Relaxed surfaces of SmWNO3 (P-1)

Miller indices refer to the conventional cell with roughly a = 5.3 Å, b = 5.3 Å, c = 6.8 Å, alpha = 67.2°, beta = 67.2°, gamma = 90.0°. A slab's termination, or an adsorbate's site, needn't be the most stable one. Unless it was free, the lattice is the bulk crystal's, which may come from another functional.

A (-111) slab (8 N, 24 O, 8 Sm and 8 W atoms), relaxed in r2SCAN:
48
Lattice="6.9012 0 0 0.1353 7.3017 0 0 0 28.627" pbc="T T F"
O 3.094 2.624 7.895
O 6.69 2.353 8.766
O 4.433 0.473 8.988
N 0.362 6.761 9.15
W 6.097 0.861 9.568
W 2.868 2.849 9.583
N 1.889 4.355 9.697
Sm 6.479 4.526 9.657
Sm 2.724 6.558 9.748
O 4.519 3.226 10.345
O 2.046 1.386 10.424
O 4.891 5.995 10.915
O 6.218 1.147 11.424
O 6.705 4.273 11.948
O 2.048 6.134 11.958
N 2.471 3.29 12.517
Sm 1.423 1.072 12.738
Sm 4.858 2.837 12.722
W 5.071 6.544 12.664
W 1.408 4.644 12.803
N 3.857 0.615 12.872
O 6.705 6.842 13.523
O 4.407 5.108 13.586
O 0.061 2.66 14.006
O 1.556 4.995 14.621
O 4.111 2.547 15.041
O 1.813 0.813 15.104
W 0.209 3.011 15.824
N 4.661 7.041 15.755
Sm 3.66 4.818 15.905
Sm 0.194 6.583 15.889
W 3.447 1.111 15.963
N 6.047 4.365 16.11
O 6.471 1.521 16.669
O 1.813 3.382 16.679
O 2.301 6.508 17.203
O 3.628 1.66 17.712
O 6.472 6.269 18.203
O 3.999 4.429 18.282
Sm 5.794 1.097 18.879
N 6.629 3.3 18.93
Sm 2.039 3.129 18.97
W 5.65 4.806 19.044
W 2.422 6.794 19.059
N 1.255 0.894 19.477
O 4.085 7.182 19.64
O 1.828 5.302 19.861
O 5.424 5.031 20.732
